Relaxed surfaces of Hf7PtV8W4O48 (P1)

Miller indices refer to the conventional cell with roughly a = 9.5 Å, b = 13.2 Å, c = 9.4 Å, alpha = 90.1°, beta = 90.1°, gamma = 89.8°. A slab's termination, or an adsorbate's site, needn't be the most stable one. Unless it was free, the lattice is the bulk crystal's, which may come from another functional.

A (010) slab (7 Hf, 48 O, 1 Pt, 8 V and 4 W atoms), relaxed in r2SCAN with the first 36 atoms held:
68
Lattice="9.3942 0 0 -0.0377 9.4563 0 0 0 27.9302" pbc="T T F"
V 9.139 2.447 9.7
V 0.166 7.13 9.676
O 3.25 4.021 9.837
O 6.171 8.625 9.801
O 8.212 3.605 10.494
O 1.085 8.299 10.476
O 0.773 1.664 10.787
O 8.521 6.371 10.782
Pt 7.036 5.086 11.049
Hf 2.329 0.355 11.207
V 5.546 8.207 11.33
O 3.874 8.504 11.331
V 3.889 3.61 11.373
O 5.584 3.786 11.35
O 5.841 6.548 11.626
O 3.513 1.978 11.674
O 3.137 4.631 12.521
O 6.285 9.239 12.483
O 7.614 4.806 12.885
O 1.699 9.434 13.077
O 7.995 2.087 13.665
O 1.225 6.749 13.752
V 8.353 3.716 13.979
O 0.652 3.941 13.997
V 0.876 8.366 14.128
O 8.602 8.667 14.072
Hf 6.973 0.382 14.269
Hf 2.321 5.087 14.294
O 5.398 1.661 14.73
O 3.863 6.406 14.782
O 3.423 3.573 15.155
O 5.822 8.348 15.156
O 7.774 4.076 15.563
O 1.415 8.675 15.72
V 4.409 2.409 15.876
V 4.873 7.165 15.898
O 2.944 0.126 6.422
O 6.4 4.826 6.414
O 3.195 2.867 7.191
O 6.189 7.566 7.151
O 5.482 0.878 7.523
O 3.907 5.641 7.543
W 3.672 1.15 7.573
W 5.718 5.866 7.578
Hf 2.334 4.462 8.23
Hf 7.033 9.189 8.196
O 0.733 3.235 8.534
O 8.621 7.94 8.484
O 8.134 1.305 8.843
O 1.198 6.012 8.839
O 3.035 0.707 9.179
O 6.375 5.423 9.184
O 7.794 0.791 16.224
O 1.551 5.464 16.277
O 3.425 1.262 16.73
O 5.868 6.026 16.742
O 5.408 3.194 17.028
O 3.889 7.937 17.072
Hf 6.994 4.455 17.257
Hf 2.286 9.157 17.349
W 8.354 1.161 17.88
W 0.957 5.854 17.918
O 0.758 0.865 18.029
O 8.543 5.622 17.98
O 7.91 2.876 18.277
O 1.438 7.548 18.375
O 7.541 0.124 18.961
O 1.68 4.769 19.015

A (010) slab with H2O added as an adsorbate (2 H, 7 Hf, 49 O, 1 Pt, 8 V and 4 W atoms), relaxed in r2SCAN with the first 20 atoms held:
71
Lattice="9.3942 0 0 -0.0377 9.4563 0 0 0 27.9302" pbc="T T F"
O 2.944 0.126 6.423
O 6.4 4.826 6.415
O 3.195 2.867 7.192
O 6.189 7.566 7.152
O 5.482 0.878 7.524
O 3.907 5.641 7.544
W 3.672 1.15 7.574
W 5.718 5.866 7.578
Hf 2.334 4.462 8.231
Hf 7.033 9.189 8.197
O 0.733 3.235 8.535
O 8.621 7.94 8.485
O 8.134 1.305 8.844
O 1.198 6.012 8.84
O 3.035 0.707 9.18
O 6.375 5.423 9.185
V 9.139 2.447 9.701
V 0.166 7.13 9.677
O 3.25 4.021 9.838
O 6.171 8.625 9.802
O 8.179 3.582 10.486
O 1.116 8.264 10.501
O 0.767 1.652 10.794
O 8.521 6.354 10.775
Pt 7.034 5.077 11.034
Hf 2.333 0.357 11.161
O 5.59 3.76 11.339
V 3.901 3.609 11.416
V 5.552 8.197 11.378
O 3.895 8.503 11.37
O 5.852 6.542 11.642
O 3.507 1.995 11.723
O 6.281 9.191 12.549
O 3.207 4.642 12.567
O 7.69 4.752 12.834
O 1.723 9.415 13.059
O 7.979 2.039 13.659
O 1.333 6.741 13.795
V 8.42 3.653 13.9
O 0.712 3.87 13.932
V 0.931 8.357 14.128
O 8.655 8.617 14.06
Hf 7.004 0.302 14.374
Hf 2.365 5.049 14.388
O 5.391 1.492 14.922
O 3.922 6.305 14.99
O 3.469 3.485 15.154
O 5.966 8.182 15.235
O 7.831 4.101 15.491
O 1.455 8.725 15.736
V 4.399 2.355 15.999
V 4.941 7.116 16.071
O 7.857 0.725 16.281
O 1.542 5.298 16.326
O 3.332 1.315 16.856
O 5.895 5.989 16.97
O 5.434 3.158 17.121
Hf 7.057 4.385 17.208
O 3.967 7.991 17.172
Hf 2.288 9.121 17.463
W 8.327 1.094 17.962
O 8.56 5.534 18.043
W 0.972 5.728 17.967
O 0.695 0.723 18.21
O 7.973 2.838 18.279
O 1.454 7.422 18.365
O 7.359 0.151 19.017
O 1.7 4.663 19.089
O 3.449 0.119 19.441
H 4.319 9.238 19.4
H 3.519 1.057 19.657

A (010) slab with H2O added as an adsorbate (2 H, 7 Hf, 49 O, 1 Pt, 8 V and 4 W atoms), relaxed in r2SCAN with the first 20 atoms held:
71
Lattice="9.3942 0 0 -0.0377 9.4563 0 0 0 27.9302" pbc="T T F"
O 2.944 0.126 6.423
O 6.4 4.826 6.415
O 3.195 2.867 7.192
O 6.189 7.566 7.152
O 5.482 0.878 7.524
O 3.907 5.641 7.544
W 3.672 1.15 7.574
W 5.718 5.866 7.578
Hf 2.334 4.462 8.231
Hf 7.033 9.189 8.197
O 0.733 3.235 8.535
O 8.621 7.94 8.485
O 8.134 1.305 8.844
O 1.198 6.012 8.84
O 3.035 0.707 9.18
O 6.375 5.423 9.185
V 9.139 2.447 9.701
V 0.166 7.13 9.677
O 3.25 4.021 9.838
O 6.171 8.625 9.802
O 8.183 3.58 10.498
O 1.119 8.265 10.492
O 0.772 1.652 10.788
O 8.526 6.354 10.782
Pt 7.036 5.078 11.048
Hf 2.34 0.359 11.141
O 5.589 3.764 11.344
V 3.902 3.603 11.415
V 5.551 8.201 11.379
O 3.891 8.498 11.368
O 5.858 6.55 11.649
O 3.515 1.986 11.72
O 6.27 9.215 12.535
O 3.201 4.624 12.572
O 7.65 4.766 12.873
O 1.681 9.407 13.022
O 7.942 2.068 13.732
O 1.316 6.723 13.749
V 8.374 3.693 13.981
O 0.674 3.894 13.978
V 0.877 8.329 14.048
O 8.607 8.591 13.995
Hf 6.978 0.323 14.372
Hf 2.352 5.026 14.388
O 5.328 1.466 14.891
O 3.939 6.252 14.969
O 3.358 3.414 15.174
O 5.919 8.191 15.202
O 7.827 4.135 15.572
O 1.403 8.732 15.662
V 4.378 2.337 15.997
V 4.929 7.108 16.046
O 7.829 0.658 16.286
O 1.588 5.405 16.332
O 3.411 1.281 16.971
O 5.436 3.196 17.016
O 5.921 6.038 16.963
O 3.91 7.955 17.137
Hf 7.045 4.431 17.346
Hf 2.255 9.116 17.32
W 8.359 1.059 17.947
W 1.052 5.791 17.991
O 0.753 0.779 18.127
O 8.665 5.491 18.104
O 7.932 2.776 18.307
O 1.447 7.515 18.388
O 7.524 0.057 19.05
O 1.898 4.78 19.086
O 6.034 4.592 19.425
H 5.098 4.825 19.383
H 6.094 3.771 19.928

A (010) slab with H2O added as an adsorbate (2 H, 7 Hf, 49 O, 1 Pt, 8 V and 4 W atoms), relaxed in r2SCAN with the first 20 atoms held:
71
Lattice="9.3942 0 0 -0.0377 9.4563 0 0 0 27.9302" pbc="T T F"
O 2.944 0.126 6.423
O 6.4 4.826 6.415
O 3.195 2.867 7.192
O 6.189 7.566 7.152
O 5.482 0.878 7.524
O 3.907 5.641 7.544
W 3.672 1.15 7.574
W 5.718 5.866 7.578
Hf 2.334 4.462 8.231
Hf 7.033 9.189 8.197
O 0.733 3.235 8.535
O 8.621 7.94 8.485
O 8.134 1.305 8.844
O 1.198 6.012 8.84
O 3.035 0.707 9.18
O 6.375 5.423 9.185
V 9.139 2.447 9.701
V 0.166 7.13 9.677
O 3.25 4.021 9.838
O 6.171 8.625 9.802
O 8.179 3.582 10.486
O 1.115 8.265 10.501
O 0.767 1.652 10.795
O 8.521 6.354 10.774
Pt 7.034 5.076 11.034
Hf 2.333 0.358 11.161
O 5.59 3.759 11.339
V 3.901 3.609 11.417
V 5.552 8.196 11.378
O 3.896 8.503 11.37
O 5.85 6.541 11.641
O 3.506 1.996 11.724
O 6.283 9.189 12.548
O 3.209 4.645 12.566
O 7.689 4.75 12.834
O 1.724 9.414 13.058
O 7.981 2.034 13.655
O 1.333 6.736 13.787
V 8.42 3.649 13.899
O 0.712 3.867 13.931
V 0.933 8.351 14.124
O 8.657 8.613 14.058
Hf 7.006 0.3 14.374
Hf 2.365 5.046 14.39
O 5.397 1.489 14.92
O 3.91 6.31 15.003
O 3.474 3.482 15.145
O 5.967 8.178 15.234
O 7.827 4.091 15.489
O 1.46 8.713 15.73
V 4.4 2.35 15.994
V 4.941 7.118 16.077
O 7.862 0.72 16.279
O 1.536 5.284 16.324
O 3.331 1.307 16.84
O 5.894 5.985 16.966
O 5.43 3.152 17.121
Hf 7.052 4.377 17.206
O 3.98 7.998 17.187
Hf 2.292 9.114 17.46
W 8.332 1.088 17.96
O 8.553 5.529 18.041
W 0.964 5.719 17.963
O 0.702 0.719 18.21
O 7.975 2.831 18.275
O 1.448 7.414 18.353
O 7.366 0.143 19.014
O 1.69 4.659 19.091
O 3.418 0.125 19.445
H 4.321 9.363 19.388
H 3.364 1.035 19.76

A (010) slab with H2O added as an adsorbate (2 H, 7 Hf, 49 O, 1 Pt, 8 V and 4 W atoms), relaxed in r2SCAN with the first 20 atoms held:
71
Lattice="9.3942 0 0 -0.0377 9.4563 0 0 0 27.9302" pbc="T T F"
O 1.68 4.769 6.415
O 7.541 0.124 6.469
O 1.438 7.548 7.054
O 7.91 2.876 7.152
O 0.758 0.865 7.401
O 8.543 5.622 7.449
W 8.354 1.161 7.549
W 0.957 5.854 7.512
Hf 2.286 9.157 8.08
Hf 6.994 4.455 8.172
O 5.408 3.194 8.401
O 3.889 7.937 8.358
O 3.425 1.262 8.7
O 5.868 6.026 8.687
O 7.794 0.791 9.205
O 1.551 5.464 9.152
V 4.873 7.165 9.531
V 4.409 2.409 9.554
O 1.415 8.675 9.709
O 7.774 4.076 9.866
O 3.39 3.54 10.284
O 5.861 8.309 10.296
O 3.865 6.393 10.645
O 5.393 1.645 10.705
Hf 6.976 0.382 11.123
Hf 2.307 5.096 11.075
V 0.876 8.367 11.35
O 8.611 8.644 11.394
V 8.366 3.703 11.49
O 0.656 3.918 11.465
O 1.238 6.761 11.729
O 7.994 2.092 11.812
O 1.647 9.429 12.431
O 7.676 4.779 12.612
O 3.203 4.608 12.838
O 6.289 9.225 12.942
O 3.458 1.97 13.756
O 5.91 6.562 13.867
V 3.904 3.587 13.98
O 5.592 3.754 14.086
V 5.549 8.217 14.096
O 3.876 8.496 14.074
Hf 2.307 0.316 14.333
Pt 7.052 5.047 14.444
O 0.721 1.56 14.848
O 8.581 6.257 14.786
O 8.166 3.523 15.015
O 1.158 8.186 15.021
O 3.221 4.105 15.502
O 6.124 8.717 15.644
V 9.103 2.432 15.897
V 0.178 7.099 15.882
O 3.033 0.673 16.31
O 6.377 5.355 16.297
O 8.077 1.358 16.798
O 1.187 6.034 16.813
O 0.728 3.255 17.007
O 8.586 7.97 16.958
Hf 2.371 4.459 17.163
Hf 6.984 9.205 17.341
W 3.589 1.126 17.94
O 3.916 5.605 17.936
W 5.725 5.806 17.9
O 5.366 0.774 18.072
O 3.224 2.877 18.233
O 6.18 7.503 18.324
O 2.706 0.2 19.081
O 6.404 4.78 19.083
H 9.034 0.207 19.301
O 8.065 9.415 19.364
H 8.025 8.613 19.898

A (010) slab (7 Hf, 48 O, 1 Pt, 8 V and 4 W atoms), relaxed in r2SCAN with the first 20 atoms held:
68
Lattice="9.3942 0 0 -0.0377 9.4563 0 0 0 27.9302" pbc="T T F"
O 2.944 0.126 6.423
O 6.4 4.826 6.415
O 3.195 2.867 7.192
O 6.189 7.566 7.152
O 5.482 0.878 7.524
O 3.907 5.641 7.544
W 3.672 1.15 7.574
W 5.718 5.866 7.578
Hf 2.334 4.462 8.231
Hf 7.033 9.189 8.197
O 0.733 3.235 8.535
O 8.621 7.94 8.485
O 8.134 1.305 8.844
O 1.198 6.012 8.84
O 3.035 0.707 9.18
O 6.375 5.423 9.185
V 9.139 2.447 9.701
V 0.166 7.13 9.677
O 3.25 4.021 9.838
O 6.171 8.625 9.802
O 8.179 3.581 10.488
O 1.117 8.266 10.493
O 0.771 1.654 10.792
O 8.523 6.354 10.778
Pt 7.036 5.078 11.038
Hf 2.338 0.358 11.146
O 5.588 3.765 11.343
V 3.9 3.604 11.42
V 5.551 8.201 11.381
O 3.892 8.497 11.365
O 5.859 6.548 11.647
O 3.514 1.986 11.72
O 3.206 4.615 12.589
O 6.262 9.203 12.553
O 7.691 4.752 12.838
O 1.689 9.389 13.027
O 7.957 2.039 13.679
O 1.312 6.704 13.758
V 8.406 3.652 13.917
O 0.701 3.851 13.956
O 8.619 8.581 14.014
V 0.889 8.314 14.063
Hf 6.981 0.301 14.395
Hf 2.36 5.02 14.416
O 5.377 1.485 14.956
O 3.906 6.283 15.004
O 3.414 3.439 15.205
O 5.941 8.174 15.231
O 7.819 4.115 15.501
O 1.421 8.706 15.678
V 4.395 2.343 16.051
V 4.927 7.107 16.082
O 7.874 0.689 16.274
O 1.523 5.346 16.332
O 3.388 1.278 16.955
O 5.89 5.994 16.975
O 5.432 3.183 17.122
Hf 7.064 4.395 17.232
O 3.942 7.979 17.175
Hf 2.254 9.096 17.348
W 8.379 1.095 17.944
W 0.962 5.775 17.979
O 0.762 0.767 18.147
O 8.554 5.562 18.057
O 7.98 2.832 18.26
O 1.446 7.477 18.376
O 7.503 0.115 19.028
O 1.695 4.715 19.093

A (010) slab with NH3 added as an adsorbate (3 H, 7 Hf, 1 N, 48 O, 1 Pt, 8 V and 4 W atoms), relaxed in r2SCAN with the first 20 atoms held:
72
Lattice="9.3942 0 0 -0.0377 9.4563 0 0 0 27.9302" pbc="T T F"
O 1.68 4.769 6.415
O 7.541 0.124 6.469
O 1.438 7.548 7.054
O 7.91 2.876 7.152
O 0.758 0.865 7.401
O 8.543 5.622 7.449
W 8.354 1.161 7.549
W 0.957 5.854 7.512
Hf 2.286 9.157 8.08
Hf 6.994 4.455 8.172
O 5.408 3.194 8.401
O 3.889 7.937 8.358
O 3.425 1.262 8.7
O 5.868 6.026 8.687
O 7.794 0.791 9.205
O 1.551 5.464 9.152
V 4.873 7.165 9.531
V 4.409 2.409 9.554
O 1.415 8.675 9.709
O 7.774 4.076 9.866
O 3.388 3.539 10.282
O 5.859 8.312 10.292
O 3.866 6.391 10.648
O 5.392 1.646 10.707
Hf 6.97 0.384 11.126
Hf 2.308 5.096 11.075
V 0.874 8.361 11.349
O 8.611 8.648 11.39
V 8.365 3.709 11.49
O 0.654 3.913 11.462
O 1.229 6.752 11.727
O 7.983 2.101 11.816
O 1.646 9.411 12.439
O 7.688 4.8 12.607
O 3.198 4.591 12.839
O 6.282 9.217 12.936
O 3.467 1.952 13.752
O 5.885 6.544 13.855
V 3.911 3.569 13.974
O 5.603 3.734 14.06
V 5.541 8.204 14.089
O 3.868 8.485 14.076
Hf 2.305 0.306 14.337
Pt 7.042 5.045 14.436
O 0.731 1.569 14.837
O 8.54 6.286 14.819
O 8.179 3.536 15.001
O 1.136 8.192 15.043
O 3.233 4.074 15.505
O 6.121 8.69 15.629
V 9.097 2.43 15.881
V 0.165 7.102 15.907
O 3.034 0.649 16.317
O 6.342 5.324 16.284
O 8.055 1.35 16.746
O 1.187 6.015 16.792
O 0.709 3.244 17.013
O 8.606 7.967 17.03
Hf 2.36 4.432 17.154
Hf 6.993 9.188 17.338
W 3.604 1.113 17.941
O 3.895 5.574 17.946
W 5.702 5.786 17.889
O 5.389 0.8 18.066
O 3.207 2.856 18.24
O 6.132 7.489 18.288
O 2.766 0.168 19.099
O 6.405 4.772 19.075
H 9.046 0.071 19.331
N 8.037 0.136 19.43
H 7.825 1.068 19.773
H 7.722 8.931 20.148

A (010) slab with NH3 added as an adsorbate (3 H, 7 Hf, 1 N, 48 O, 1 Pt, 8 V and 4 W atoms), relaxed in r2SCAN with the first 20 atoms held:
72
Lattice="9.3942 0 0 -0.0377 9.4563 0 0 0 27.9302" pbc="T T F"
O 1.68 4.769 6.415
O 7.541 0.124 6.469
O 1.438 7.548 7.054
O 7.91 2.876 7.152
O 0.758 0.865 7.401
O 8.543 5.622 7.449
W 8.354 1.161 7.549
W 0.957 5.854 7.512
Hf 2.286 9.157 8.08
Hf 6.994 4.455 8.172
O 5.408 3.194 8.401
O 3.889 7.937 8.358
O 3.425 1.262 8.7
O 5.868 6.026 8.687
O 7.794 0.791 9.205
O 1.551 5.464 9.152
V 4.873 7.165 9.531
V 4.409 2.409 9.554
O 1.415 8.675 9.709
O 7.774 4.076 9.866
O 3.4 3.542 10.303
O 5.871 8.31 10.275
O 5.399 1.643 10.695
O 3.874 6.392 10.658
Hf 6.985 0.382 11.102
Hf 2.316 5.09 11.101
V 0.875 8.372 11.351
O 8.606 8.641 11.399
V 8.365 3.698 11.489
O 0.652 3.918 11.455
O 1.242 6.77 11.728
O 7.999 2.085 11.811
O 1.636 9.443 12.43
O 7.673 4.764 12.618
O 3.127 4.617 12.903
O 6.218 9.2 12.884
O 3.429 1.977 13.816
O 5.865 6.533 13.816
V 5.476 8.179 14.009
O 3.812 8.455 14.023
V 3.858 3.607 14.057
O 5.559 3.757 14.072
Hf 2.278 0.338 14.337
Pt 7.014 5.041 14.436
O 0.701 1.586 14.844
O 8.522 6.28 14.804
O 1.075 8.225 15.009
O 8.115 3.528 15.05
O 3.244 4.081 15.596
O 6.084 8.71 15.553
V 9.075 2.433 15.905
V 0.15 7.107 15.878
O 3.041 0.569 16.319
O 6.322 5.38 16.277
O 1.209 6.039 16.727
O 8.072 1.321 16.792
O 0.684 3.257 17.019
O 8.582 7.95 17.032
Hf 6.947 9.151 17.191
Hf 2.316 4.454 17.301
W 3.647 1.061 17.926
W 5.737 5.817 17.906
O 5.447 0.804 18.019
O 3.946 5.557 18.02
O 3.208 2.785 18.247
O 6.136 7.542 18.277
O 2.892 0.083 19.109
O 6.526 4.836 19.067
H 0.408 4.737 19.425
N 1.411 4.902 19.424
H 1.561 5.874 19.678
H 1.819 4.325 20.152

A (010) slab with NH3 added as an adsorbate (3 H, 7 Hf, 1 N, 48 O, 1 Pt, 8 V and 4 W atoms), relaxed in r2SCAN with the first 20 atoms held:
72
Lattice="9.3942 0 0 -0.0377 9.4563 0 0 0 27.9302" pbc="T T F"
O 2.944 0.126 6.423
O 6.4 4.826 6.415
O 3.195 2.867 7.192
O 6.189 7.566 7.152
O 5.482 0.878 7.524
O 3.907 5.641 7.544
W 3.672 1.15 7.574
W 5.718 5.866 7.578
Hf 2.334 4.462 8.231
Hf 7.033 9.189 8.197
O 0.733 3.235 8.535
O 8.621 7.94 8.485
O 8.134 1.305 8.844
O 1.198 6.012 8.84
O 3.035 0.707 9.18
O 6.375 5.423 9.185
V 9.139 2.447 9.701
V 0.166 7.13 9.677
O 3.25 4.021 9.838
O 6.171 8.625 9.802
O 8.183 3.581 10.498
O 1.119 8.265 10.491
O 0.773 1.653 10.788
O 8.527 6.355 10.783
Pt 7.037 5.08 11.049
Hf 2.339 0.359 11.141
O 5.59 3.765 11.344
V 3.903 3.601 11.414
V 5.55 8.204 11.379
O 3.889 8.496 11.367
O 3.518 1.983 11.719
O 5.862 6.554 11.652
O 6.266 9.228 12.529
O 3.203 4.618 12.574
O 7.65 4.77 12.875
O 1.676 9.4 13.02
O 7.952 2.062 13.698
O 1.299 6.711 13.73
V 8.378 3.685 13.971
O 0.679 3.886 13.969
V 0.871 8.318 14.04
O 8.601 8.588 13.994
Hf 6.983 0.339 14.36
Hf 2.344 5.025 14.382
O 5.369 1.524 14.917
O 3.912 6.278 14.955
O 3.372 3.436 15.195
O 5.875 8.234 15.177
O 7.831 4.1 15.562
O 1.408 8.7 15.656
V 4.384 2.355 16.02
V 4.923 7.121 16.021
O 7.849 0.645 16.275
O 1.564 5.396 16.328
O 3.409 1.263 16.944
O 5.959 6.047 16.871
O 5.407 3.207 17.09
O 3.924 7.936 17.163
Hf 7.03 4.42 17.344
Hf 2.266 9.093 17.311
W 8.377 1.05 17.934
W 1.03 5.783 17.986
O 0.769 0.761 18.123
O 8.638 5.512 18.111
O 7.967 2.772 18.275
O 1.448 7.5 18.391
O 7.533 0.056 19.043
O 1.852 4.756 19.085
H 5.068 4.652 19.444
N 6.072 4.811 19.475
H 6.218 5.774 19.758
H 6.455 4.213 20.199

A (010) slab with NH3 added as an adsorbate (3 H, 7 Hf, 1 N, 48 O, 1 Pt, 8 V and 4 W atoms), relaxed in r2SCAN with the first 20 atoms held:
72
Lattice="9.3942 0 0 -0.0377 9.4563 0 0 0 27.9302" pbc="T T F"
O 1.68 4.769 6.415
O 7.541 0.124 6.469
O 1.438 7.548 7.054
O 7.91 2.876 7.152
O 0.758 0.865 7.401
O 8.543 5.622 7.449
W 8.354 1.161 7.549
W 0.957 5.854 7.512
Hf 2.286 9.157 8.08
Hf 6.994 4.455 8.172
O 5.408 3.194 8.401
O 3.889 7.937 8.358
O 3.425 1.262 8.7
O 5.868 6.026 8.687
O 7.794 0.791 9.205
O 1.551 5.464 9.152
V 4.873 7.165 9.531
V 4.409 2.409 9.554
O 1.415 8.675 9.709
O 7.774 4.076 9.866
O 3.39 3.54 10.282
O 5.861 8.31 10.294
O 3.865 6.393 10.646
O 5.392 1.646 10.706
Hf 6.974 0.383 11.125
Hf 2.308 5.096 11.074
V 0.875 8.365 11.35
O 8.611 8.646 11.394
V 8.367 3.707 11.49
O 0.657 3.915 11.461
O 1.235 6.758 11.729
O 7.988 2.099 11.817
O 1.647 9.424 12.431
O 7.687 4.798 12.605
O 3.204 4.599 12.838
O 6.284 9.223 12.938
O 3.477 1.958 13.744
O 5.886 6.55 13.842
V 3.917 3.576 13.971
O 5.607 3.747 14.068
V 5.54 8.207 14.086
O 3.867 8.489 14.07
Hf 2.311 0.316 14.329
Pt 7.047 5.059 14.432
O 0.739 1.585 14.824
O 8.545 6.302 14.802
O 8.193 3.558 15.002
O 1.14 8.205 15.038
O 3.233 4.078 15.5
O 6.119 8.686 15.632
V 9.106 2.44 15.871
V 0.17 7.11 15.896
O 3.04 0.666 16.31
O 6.354 5.348 16.282
O 8.053 1.357 16.718
O 1.186 6.018 16.781
O 0.718 3.24 17.016
O 8.61 7.974 17.019
Hf 2.364 4.441 17.15
Hf 7 9.196 17.331
W 3.611 1.125 17.934
O 3.898 5.592 17.932
W 5.706 5.801 17.886
O 5.395 0.805 18.062
O 3.22 2.868 18.237
O 6.143 7.501 18.294
O 2.768 0.182 19.091
O 6.398 4.78 19.072
H 9.067 0.072 19.341
N 8.059 0.177 19.415
H 7.878 1.128 19.721
H 7.704 9.009 20.149

A (010) slab with NH3 added as an adsorbate (3 H, 7 Hf, 1 N, 48 O, 1 Pt, 8 V and 4 W atoms), relaxed in r2SCAN with the first 20 atoms held:
72
Lattice="9.3942 0 0 -0.0377 9.4563 0 0 0 27.9302" pbc="T T F"
O 2.944 0.126 6.423
O 6.4 4.826 6.415
O 3.195 2.867 7.192
O 6.189 7.566 7.152
O 5.482 0.878 7.524
O 3.907 5.641 7.544
W 3.672 1.15 7.574
W 5.718 5.866 7.578
Hf 2.334 4.462 8.231
Hf 7.033 9.189 8.197
O 0.733 3.235 8.535
O 8.621 7.94 8.485
O 8.134 1.305 8.844
O 1.198 6.012 8.84
O 3.035 0.707 9.18
O 6.375 5.423 9.185
V 9.139 2.447 9.701
V 0.166 7.13 9.677
O 3.25 4.021 9.838
O 6.171 8.625 9.802
O 8.179 3.582 10.485
O 1.114 8.265 10.502
O 0.767 1.653 10.795
O 8.521 6.354 10.774
Pt 7.035 5.078 11.034
Hf 2.332 0.356 11.164
O 5.591 3.761 11.34
V 3.902 3.607 11.416
V 5.55 8.197 11.377
O 3.893 8.498 11.366
O 5.854 6.544 11.643
O 3.51 1.993 11.721
O 6.274 9.199 12.544
O 3.209 4.637 12.569
O 7.696 4.754 12.832
O 1.729 9.412 13.061
O 7.98 2.043 13.66
O 1.336 6.736 13.805
V 8.426 3.656 13.899
O 0.718 3.867 13.932
O 8.651 8.619 14.048
V 0.929 8.355 14.129
Hf 7.005 0.305 14.368
Hf 2.371 5.046 14.391
O 5.39 1.493 14.922
O 3.947 6.28 14.975
O 3.455 3.467 15.164
O 5.969 8.179 15.223
O 7.844 4.112 15.489
O 1.436 8.724 15.733
V 4.41 2.356 16.006
V 4.95 7.11 16.058
O 7.841 0.728 16.28
O 1.564 5.31 16.339
O 3.368 1.311 16.892
O 5.909 6.001 16.975
O 5.45 3.174 17.109
O 3.954 7.977 17.14
Hf 7.071 4.397 17.205
Hf 2.307 9.132 17.464
W 8.323 1.1 17.956
O 8.574 5.548 18.045
W 0.985 5.741 17.976
O 0.689 0.728 18.192
O 7.979 2.847 18.278
O 1.465 7.432 18.391
O 7.371 0.158 19.027
O 1.701 4.679 19.109
H 4.377 0.073 19.443
N 3.367 0.131 19.546
H 3.152 1.071 19.865
H 3.059 8.942 20.281

A (010) slab (7 Hf, 48 O, 1 Pt, 8 V and 4 W atoms), relaxed in r2SCAN with the first 20 atoms held:
68
Lattice="9.3942 0 0 -0.0377 9.4563 0 0 0 27.9302" pbc="T T F"
O 1.68 4.769 6.415
O 7.541 0.124 6.469
O 1.438 7.548 7.054
O 7.91 2.876 7.152
O 0.758 0.865 7.401
O 8.543 5.622 7.449
W 8.354 1.161 7.549
W 0.957 5.854 7.512
Hf 2.286 9.157 8.08
Hf 6.994 4.455 8.172
O 5.408 3.194 8.401
O 3.889 7.937 8.358
O 3.425 1.262 8.7
O 5.868 6.026 8.687
O 7.794 0.791 9.205
O 1.551 5.464 9.152
V 4.873 7.165 9.531
V 4.409 2.409 9.554
O 1.415 8.675 9.709
O 7.774 4.076 9.866
O 3.392 3.542 10.283
O 5.868 8.311 10.277
O 5.395 1.647 10.703
O 3.87 6.396 10.655
Hf 6.98 0.385 11.106
Hf 2.31 5.097 11.08
V 0.876 8.368 11.355
O 8.609 8.645 11.397
V 8.367 3.7 11.493
O 0.655 3.917 11.46
O 1.238 6.761 11.73
O 7.996 2.088 11.813
O 1.634 9.423 12.448
O 7.686 4.766 12.63
O 3.185 4.591 12.849
O 6.237 9.194 12.894
O 3.447 1.955 13.775
O 5.876 6.531 13.841
V 3.89 3.574 13.996
V 5.498 8.181 14.031
O 3.833 8.455 14.041
O 5.582 3.733 14.08
Hf 2.28 0.312 14.365
Pt 7.029 5.035 14.454
O 8.53 6.275 14.836
O 0.721 1.575 14.863
O 8.137 3.521 15.057
O 1.114 8.194 15.052
O 3.216 4.09 15.522
O 6.101 8.716 15.573
V 9.09 2.428 15.925
V 0.154 7.096 15.925
O 3.064 0.62 16.315
O 6.318 5.36 16.288
O 8.083 1.324 16.803
O 1.179 6.017 16.802
O 0.707 3.255 17.029
O 8.587 7.966 17.043
Hf 2.365 4.438 17.19
Hf 6.946 9.158 17.226
W 3.654 1.11 17.933
W 5.697 5.823 17.902
O 5.45 0.828 18.028
O 3.892 5.593 17.962
O 3.219 2.847 18.229
O 6.131 7.54 18.276
O 2.881 0.142 19.101
O 6.411 4.818 19.078
